Relaxed structures: Si0.75Ge0.1875Sn0.0625/Si0.5Ge0.5 on Si0.5Ge0.5(001)

Each layer is strained to the substrate's lattice, and an alloy is one quasirandom cell.

Bulk Si0.75Ge0.1875Sn0.0625, strained in its (001) plane (6 Ge, 24 Si and 2 Sn atoms), relaxed in r2SCAN+rVV10:
32
Lattice="7.8362 0 0 0 7.8362 0 0 0 11.0676" pbc="T T T"
Si 3.935 3.96 0.734
Ge 3.906 7.792 0.72
Si 0.01 0.065 0.828
Si 7.817 3.854 0.841
Si 1.955 0.013 2.138
Si 1.973 3.908 2.11
Si 5.861 3.928 2.136
Ge 5.881 7.829 2.166
Si 1.973 1.965 3.481
Si 5.865 1.993 3.507
Si 5.881 5.845 3.491
Si 1.951 5.874 3.465
Si 0.007 1.964 4.847
Si 3.913 1.985 4.819
Si 3.929 5.854 4.794
Si 7.821 5.873 4.821
Si 3.912 3.921 6.147
Ge 3.94 0 6.162
Si 0.009 3.94 6.174
Si 7.818 7.813 6.193
Si 1.975 4.016 7.46
Si 1.955 7.735 7.489
Si 5.882 0.008 7.595
Ge 5.864 3.904 7.569
Si 2.069 5.864 8.876
Si 5.775 5.894 8.915
Si 5.882 1.94 8.988
Sn 1.947 1.969 8.951
Si 3.915 5.851 10.342
Sn 0.013 5.874 10.375
Ge 4.019 1.986 10.454
Ge 7.729 1.963 10.492

A superlattice of the two layers (30 Ge, 64 Si and 2 Sn atoms), relaxed in r2SCAN:
96
Lattice="7.8362 0 0 0 7.8362 0 0 0 33.1804" pbc="T T T"
Si 0.029 0.001 0.725
Ge 3.889 0.005 0.694
Si 0.006 3.918 0.748
Si 3.914 3.912 0.731
Si 1.938 0.005 2.106
Ge 5.902 0.004 2.096
Si 1.955 3.913 2.094
Si 5.883 3.914 2.075
Si 5.883 5.846 3.43
Si 1.952 5.876 3.447
Si 1.945 1.96 3.451
Si 5.893 1.991 3.464
Si 0.005 1.961 4.839
Si 3.916 1.984 4.765
Si 3.94 5.854 4.76
Si 7.813 5.874 4.789
Ge 3.944 0.004 6.132
Si 3.916 3.917 6.113
Si 0.006 3.944 6.155
Si 7.814 7.807 6.176
Si 1.979 4.016 7.438
Si 1.958 7.734 7.468
Si 5.88 0.009 7.581
Ge 5.861 3.903 7.554
Sn 1.945 1.968 8.941
Si 2.07 5.864 8.862
Si 5.773 5.894 8.904
Si 5.882 1.938 8.982
Si 3.914 5.853 10.334
Sn 0.012 5.874 10.372
Ge 4.019 1.983 10.454
Ge 7.727 1.962 10.497
Si 3.937 3.965 11.797
Ge 3.906 7.787 11.796
Si 0.007 0.062 11.909
Si 7.812 3.857 11.918
Si 1.955 0.012 13.22
Si 1.979 3.91 13.174
Si 5.851 3.936 13.219
Ge 5.878 7.821 13.26
Si 1.953 5.864 14.543
Si 1.984 1.976 14.554
Si 5.85 1.998 14.589
Si 5.877 5.839 14.609
Si 0.01 1.996 15.893
Si 3.906 1.988 15.929
Si 0.008 5.843 15.919
Si 3.905 5.849 15.908
Ge 0.004 0.007 17.278
Si 0.009 3.913 17.285
Si 3.906 3.923 17.281
Ge 3.911 7.832 17.282
Si 1.962 3.939 18.633
Si 5.871 3.898 18.614
Si 5.873 0.022 18.668
Si 1.961 7.816 18.677
Ge 1.982 1.972 20.022
Si 5.851 1.975 19.999
Si 1.979 5.864 20.008
Ge 5.857 5.863 20.012
Si 3.95 1.988 21.397
Ge 7.799 1.99 21.412
Ge 0.032 5.847 21.415
Si 3.889 5.849 21.394
Ge 3.919 0 22.758
Ge 7.834 0.001 22.828
Si 3.919 3.919 22.757
Si 7.835 3.918 22.822
Ge 1.979 0.032 24.239
Ge 1.976 3.887 24.178
Ge 5.86 3.95 24.179
Ge 5.857 7.805 24.241
Si 1.992 1.978 25.628
Ge 5.846 1.976 25.627
Ge 1.991 5.86 25.627
Si 5.844 5.859 25.627
Ge 0.031 1.99 27.015
Si 3.891 1.992 27.015
Si 3.948 5.845 27.014
Ge 7.803 5.847 27.013
Ge 0 -0.001 28.44
Ge 3.92 0 28.378
Si 3.922 3.919 28.385
Si 7.834 3.919 28.432
Si 1.971 3.95 29.739
Si 5.858 0.03 29.799
Si 5.867 3.889 29.753
Si 1.98 7.805 29.795
Ge 1.99 1.976 31.119
Si 5.849 1.972 31.146
Si 1.991 5.86 31.136
Ge 5.849 5.866 31.138
Si 3.933 1.995 32.524
Ge 7.822 1.967 32.53
Si 3.892 5.84 32.531
Ge 0.032 5.87 32.535
